Relaxed structures from a DFT study of the aqueous equilibrium [Cu(NH3)3(H2O)2]²⁺ + NH3 ⇌ [Cu(NH3)4(H2O)]²⁺ + H2O

They can include metastable forms and fragments. Learned potentials proposed many of the starting structures.

A dissolved species (1 Cu, 12 H and 4 N atoms, charge +2, doublet), relaxed in B3LYP-D4 in a continuum of water:
17
pbc="F F F"
Cu 0.001 0.001 -0.001
N -0.706 -1.736 0.778
H -0.635 -1.764 1.799
H -0.172 -2.534 0.421
H -1.687 -1.901 0.538
N 0.349 1.939 -0.495
H 0.622 2.506 0.312
H -0.47 2.388 -0.915
H 1.109 2.006 -1.179
N 1.482 0.053 1.387
H 2.273 0.635 1.096
H 1.852 -0.878 1.598
H 1.133 0.443 2.269
N -1.124 -0.256 -1.671
H -0.754 0.258 -2.476
H -2.08 0.079 -1.517
H -1.194 -1.24 -1.947

A dissolved species (1 Cu, 14 H, 4 N and 1 O atoms, charge +2, doublet), relaxed in B3LYP-D4 in a continuum of water:
20
pbc="F F F"
Cu -0.005 0.211 0.139
N -0.055 -0.446 2.083
H -0.988 -0.704 2.415
H 0.541 -1.27 2.198
H 0.302 0.27 2.722
N 2.036 0.327 0.261
H 2.438 -0.334 0.929
H 2.333 1.264 0.552
H 2.479 0.143 -0.644
N 0.039 1.253 -1.63
H -0.296 2.211 -1.495
H 0.968 1.319 -2.052
H -0.574 0.821 -2.327
N -2.051 0.267 0.093
H -2.464 -0.55 0.551
H -2.406 1.093 0.585
H -2.43 0.3 -0.857
O 0.08 -1.949 -0.796
H 0.785 -2.044 -1.456
H -0.732 -2.18 -1.273

A dissolved species (1 Cu, 16 H, 4 N and 2 O atoms, charge +2, doublet), relaxed in B3LYP-D4 in a continuum of water:
23
pbc="F F F"
Cu 0.017 -0.009 -0.039
N 1.656 -1.121 -0.587
H 1.855 -1.877 0.073
H 2.492 -0.532 -0.628
H 1.548 -1.552 -1.508
N -1.722 0.945 0.497
H -1.563 1.947 0.63
H -2.451 0.849 -0.215
H -2.113 0.585 1.371
N 0.473 -0.315 1.941
H 0.082 -1.2 2.274
H 0.105 0.422 2.548
H 1.483 -0.355 2.103
N -0.335 0.454 -2.01
H -0.939 -0.25 -2.442
H -0.802 1.358 -2.122
H 0.524 0.493 -2.564
O 1.42 2.091 0.092
O -1.349 -2.126 -0.234
H 1.106 2.784 -0.509
H 1.379 2.501 0.97
H -2.051 -2.173 0.433
H -0.815 -2.919 -0.074

A dissolved species (1 Cu, 14 H, 4 N and 1 O atoms, charge +2, doublet), relaxed in B3LYP-D4 in a continuum of water:
20
pbc="F F F"
Cu -0.241 0.002 0.027
N 0.051 1.299 1.592
H 0.676 0.924 2.31
H -0.838 1.514 2.055
H 0.45 2.191 1.288
N -0.787 -1.302 -1.456
H -0.257 -2.177 -1.415
H -1.777 -1.551 -1.378
H -0.649 -0.916 -2.393
N -0.01 -1.566 1.332
H 0.805 -1.43 1.936
H 0.108 -2.474 0.874
H -0.825 -1.647 1.948
N -0.828 1.589 -1.136
H -1.794 1.856 -0.925
H -0.787 1.392 -2.139
H -0.248 2.416 -0.972
O 1.988 0.062 -0.713
H 2.549 0.627 -0.158
H 2.412 -0.81 -0.677

A dissolved species with 12 outer waters (1 Cu, 40 H, 4 N and 14 O atoms, charge +2, doublet), relaxed in B3LYP-D4 in a continuum of water:
59
pbc="F F F"
Cu 0.484 0.242 -0.096
N 1.866 -1.259 -0.349
H 1.726 -1.755 -1.232
H 1.814 -1.953 0.402
H 2.816 -0.879 -0.365
N -0.958 1.682 0.183
H -0.525 2.576 0.425
H -1.542 1.845 -0.643
H -1.59 1.44 0.948
N 0.603 -0.021 1.942
H 0.838 -0.988 2.182
H -0.266 0.206 2.429
H 1.329 0.586 2.328
N 0.585 0.701 -2.089
H -0.234 0.35 -2.591
H 0.619 1.717 -2.213
H 1.425 0.323 -2.543
O 2.26 2.247 0.162
O -1.331 -1.398 -0.34
H 1.864 2.862 -0.497
H 2.034 2.603 1.049
H -1.907 -1.389 0.458
H -0.978 -2.314 -0.364
O 4.261 0.678 -0.683
H 5.126 1.109 -0.614
H 3.601 1.328 -0.327
O 0.967 -3.1 2.106
H 0.47 -3.534 1.369
H 1.588 -3.768 2.432
O -2.816 -1.712 1.957
H -3.542 -1.166 2.295
H -2.201 -1.865 2.723
O 1.124 3.746 -1.842
H 0.18 4.05 -1.84
H 1.627 4.452 -2.273
O -1.504 4.453 -1.901
H -2.023 3.624 -2.03
H -1.811 4.81 -1.054
O -3.029 -4.345 1.129
H -3.743 -4.47 0.485
H -3.103 -3.405 1.419
O -2.963 2.151 -2.295
H -3.834 2.155 -1.872
H -2.744 1.195 -2.44
O -2.273 -0.446 -2.668
H -2.953 -1.02 -3.051
H -2.011 -0.867 -1.807
O -0.556 -4.036 0.046
H -1.454 -4.292 0.381
H -0.283 -4.729 -0.573
O 1.519 3.225 2.658
H 2.107 2.993 3.394
H 0.652 2.877 2.922
O -1.027 -2.385 3.875
H -0.679 -1.652 4.406
H -0.271 -2.668 3.304
O 3.362 -0.038 -3.197
H 3.744 0.205 -2.32
H 3.559 -0.98 -3.299

A dissolved species with 12 outer waters (1 Cu, 38 H, 4 N and 13 O atoms, charge +2, doublet), relaxed in B3LYP-D4 in a continuum of water:
56
pbc="F F F"
Cu -0.023 0.079 -0.187
N -0.004 -1.073 1.508
H -0.785 -1.73 1.562
H 0.866 -1.609 1.591
H -0.058 -0.455 2.325
N 1.974 0.452 0.06
H 2.467 -0.306 0.542
H 2.057 1.302 0.63
H 2.444 0.624 -0.834
N -0.066 1.445 -1.709
H -0.23 2.378 -1.31
H 0.82 1.471 -2.225
H -0.811 1.258 -2.382
N -2.076 0.029 -0.156
H -2.425 0.227 0.789
H -2.516 0.702 -0.788
H -2.396 -0.903 -0.438
O 0.194 -1.81 -1.586
H 0.565 -1.614 -2.478
H -0.717 -2.158 -1.721
O 3.36 -3.356 -3.212
H 3.298 -4.177 -3.725
H 2.939 -3.561 -2.341
O -0.549 3.884 -0.011
H -0.548 4.838 -0.182
H -1.453 3.677 0.346
O 1.354 2.95 1.698
H 0.679 3.354 1.093
H 1.806 3.697 2.116
O -2.576 1.103 2.626
H -3.164 1.132 3.414
H -1.654 1.183 2.969
O 2.864 -2.176 1.41
H 3.448 -2.679 1.996
H 2.654 -2.783 0.661
O 1.651 -1.349 -3.872
H 1.313 -1.408 -4.778
H 2.283 -2.108 -3.762
O 0.058 1.282 3.426
H 0.191 1.593 4.334
H 0.541 1.927 2.849
O -2.424 -2.678 -1.661
H -2.542 -3.607 -1.411
H -2.908 -2.585 -2.497
O 2.044 -3.603 -0.797
H 1.287 -3.006 -1.045
H 1.646 -4.467 -0.61
O -2.978 3.22 0.982
H -2.86 2.441 1.589
H -3.565 2.904 0.278
O 2.724 0.97 -2.868
H 3.349 1.384 -3.48
H 2.404 0.157 -3.326
O -4.256 1.213 4.845
H -4.917 1.92 4.773
H -4.779 0.407 4.978
